Relaxed crystal structures

KLiTiO3 (Cmcm), relaxed in HSE06:
{"group": "Cmcm", "cell": {"a": 5.502, "b": 10.183, "c": 5.39}, "sites": [["K", "4c", 0, 0.229, 0.25], ["Li", "4c", 0, 0.9289, 0.25], ["Ti", "4c", 0, 0.5573, 0.25], ["O", "4c", 0, 0.7285, 0.25], ["O", "8e", 0.2695, 0, 0]]}

KLiO (Cmce), relaxed in HSE06:
{"group": "Cmce", "cell": {"a": 8.697, "b": 6.359, "c": 6.393}, "sites": [["K", "8d", 0.325, 0, 0], ["Li", "8f", 0, 0.1245, 0.8743], ["O", "8f", 0, 0.1702, 0.167]]}

K2O2 (Cmce), relaxed in HSE06:
{"group": "Cmce", "cell": {"a": 6.73, "b": 6.993, "c": 6.493}, "sites": [["K", "8e", 0.25, 0.3405, 0.25], ["O", "8f", 0, 0.0854, 0.0676]]}

K2O (Fm-3m), relaxed in HSE06:
{"group": "Fm-3m", "cell": {"a": 6.396}, "sites": [["K", "8c", 0.25, 0.25, 0.25], ["O", "4a", 0, 0, 0]]}

KLiO (P4/nmm), relaxed in HSE06:
{"group": "P4/nmm", "origin": 2, "cell": {"a": 3.544, "c": 6.31}, "sites": [["Li", "2a", 0.75, 0.25, 0], ["O", "2c", 0.25, 0.25, 0.1618], ["K", "2c", 0.25, 0.25, 0.6707]]}

K4TiO4 (P-43m), relaxed in HSE06:
{"group": "P-43m", "cell": {"a": 5.51}, "sites": [["Ti", "1a", 0, 0, 0], ["O", "4e", 0.1916, 0.1916, 0.1916], ["K", "4e", 0.707, 0.707, 0.707]]}

KLiO (P63/mmc), relaxed in HSE06:
{"group": "P6_3/mmc", "cell": {"a": 3.416, "c": 8.144}, "sites": [["K", "2a", 0, 0, 0], ["Li", "2c", "1/3", "2/3", 0.25], ["O", "2d", "1/3", "2/3", 0.75]]}
